Relaxed point defects in Sn2GeO6 (Pbcn)

Each is one defect in a periodic cell, named by the atoms that it adds and removes. Nearby atoms may have rearranged, and its site needn't be the most stable one. Unless it was free, the lattice is the bulk crystal's, which may come from another functional.

O in place of one Sn atom (Ge16O97Sn31, charge -4), loosely relaxed in r2SCAN:
144
Lattice="0 0 -10.171 9.1773 0 -5.0855 0 -16.8336 0" pbc="T T T"
Sn 6.88 -13.096 -13.98
Sn 7.033 -7.363 -13.905
O 5.788 -9.092 -13.184
O 5.798 -3.308 -13.201
O 5.664 -0.653 -13.202
O 5.622 -11.766 -13.148
O 5.509 -6.298 -13.087
O 5.839 -14.642 -13.033
O 8.339 -4.398 -12.567
O 8.127 -10.678 -12.413
O 7.769 -1.957 -12.389
O 8.078 -16.092 -12.252
O 7.903 -13.477 -12.261
O 7.869 -5.758 -12.335
O 8.123 -8.012 -12.246
Sn 6.875 -9.368 -11.453
Ge 4.613 -6.484 -11.461
Sn 6.874 -3.644 -11.497
Sn 4.547 -0.956 -11.471
Ge 6.877 -14.937 -11.45
Sn 4.582 -12.139 -11.441
Sn 2.301 -9.325 -11.408
O 5.692 -16.153 -10.665
O 1.103 -16.12 -10.653
O 5.805 -7.74 -10.657
O 1.269 -13.472 -10.62
O 5.843 -13.486 -10.617
O 1.18 -7.795 -10.612
O 1.113 -5.166 -10.607
O 5.664 -5.042 -10.639
O 1.052 -10.626 -10.464
O 5.63 -10.619 -10.466
O 5.819 -2.168 -10.461
O 1.356 -2.081 -10.546
O 7.908 -14.661 -9.858
O 3.329 -14.646 -9.866
O 3.635 -6.256 -9.868
O 8.201 -6.317 -9.848
O 3.373 -3.33 -9.768
O 3.56 -11.762 -9.727
O 8.162 -11.792 -9.716
O 3.439 -9.086 -9.691
O 7.993 -9.147 -9.698
O 7.904 -3.342 -9.745
O 3.47 -0.655 -9.721
O 8.047 -0.662 -9.739
Sn 9.175 -15.958 -8.901
Sn 0.001 -15.877 -8.911
Sn 4.595 -15.939 -8.919
Sn 2.309 -13.099 -8.902
Sn 6.884 -13.112 -8.904
Ge 0.011 -10.317 -8.881
Ge 4.6 -10.299 -8.887
Sn 6.912 -7.5 -8.896
Sn 2.276 -7.412 -8.905
Sn 4.619 -4.668 -8.906
Sn 9.168 -4.721 -8.936
Ge 2.275 -1.924 -8.896
Ge 6.886 -1.924 -8.899
O 1.042 -11.787 -8.067
O 5.62 -11.779 -8.078
O 1.228 -9.146 -8.101
O 5.784 -9.107 -8.084
O 1.238 -3.177 -8.108
O 5.722 -0.651 -8.102
O 1.137 -0.567 -8.11
O 5.884 -3.352 -8.038
O 1.262 -14.611 -7.934
O 5.842 -14.647 -7.944
O 5.641 -6.247 -7.94
O 1.128 -6.297 -7.827
O 7.907 -2.142 -7.353
O 3.566 -10.61 -7.317
O 8.144 -10.594 -7.305
O 3.361 -2.155 -7.336
O 3.471 -16.127 -7.175
O 8.053 -16.138 -7.166
O 3.333 -13.466 -7.176
O 7.911 -13.476 -7.187
O 3.468 -7.777 -7.171
O 8.04 -7.764 -7.193
O 3.577 -5.071 -7.21
O 8.149 -5.054 -7.236
Sn 2.179 -3.773 -6.494
Ge 2.299 -14.924 -6.361
Ge 6.88 -14.928 -6.361
Sn 0.009 -12.148 -6.353
Sn 4.603 -12.124 -6.35
Sn 9.17 -12.132 -6.352
Sn 2.322 -9.32 -6.36
Ge 0.082 -6.626 -6.402
Ge 4.612 -6.512 -6.354
Sn 0.016 -0.914 -6.406
Sn 4.569 -0.921 -6.368
Sn 6.911 -9.256 -6.315
Sn 6.956 -3.749 -6.285
Sn 9.143 -0.949 -6.324
O 1.121 -16.138 -5.559
O 5.686 -16.125 -5.566
O 1.267 -13.485 -5.526
O 5.85 -13.472 -5.53
O 1.196 -7.829 -5.485
O 5.758 -7.742 -5.502
O 1.002 -5.105 -5.549
O 5.594 -5.045 -5.534
O 1.052 -10.615 -5.389
O 5.643 -10.59 -5.392
O 1.23 -2.168 -5.411
O 5.793 -2.149 -5.415
O 8.063 -6.232 -4.912
O 3.33 -14.645 -4.779
O 7.92 -14.605 -4.79
O 3.524 -6.239 -4.808
O 7.991 -3.092 -4.751
O 3.248 -3.374 -4.723
O 3.573 -11.77 -4.632
O 8.151 -11.776 -4.636
O 3.425 -9.106 -4.607
O 8.026 -9.11 -4.59
O 3.424 -0.661 -4.636
O 8.015 -0.527 -4.648
Ge 6.911 -1.902 -3.882
Sn 4.576 -15.936 -3.82
Sn 2.298 -13.102 -3.817
Ge 0.01 -10.316 -3.803
Ge 4.619 -10.287 -3.807
Sn 2.314 -7.492 -3.783
Sn 4.54 -4.662 -3.845
Ge 2.267 -1.955 -3.839
O 1.035 -11.779 -2.979
O 1.204 -9.127 -2.993
O 1.232 -3.357 -2.999
O 1.109 -0.68 -2.999
O 1.257 -14.651 -2.866
O 1.038 -6.256 -2.869
O 3.31 -2.22 -2.275
O 3.565 -10.594 -2.224
O 3.452 -16.146 -2.082
O 3.326 -13.483 -2.101
O 3.42 -7.758 -2.056
O 3.564 -5.051 -2.108
Ge 2.28 -14.932 -1.278
Ge 0.032 -6.417 -1.184
Sn 2.212 -3.787 -1.226
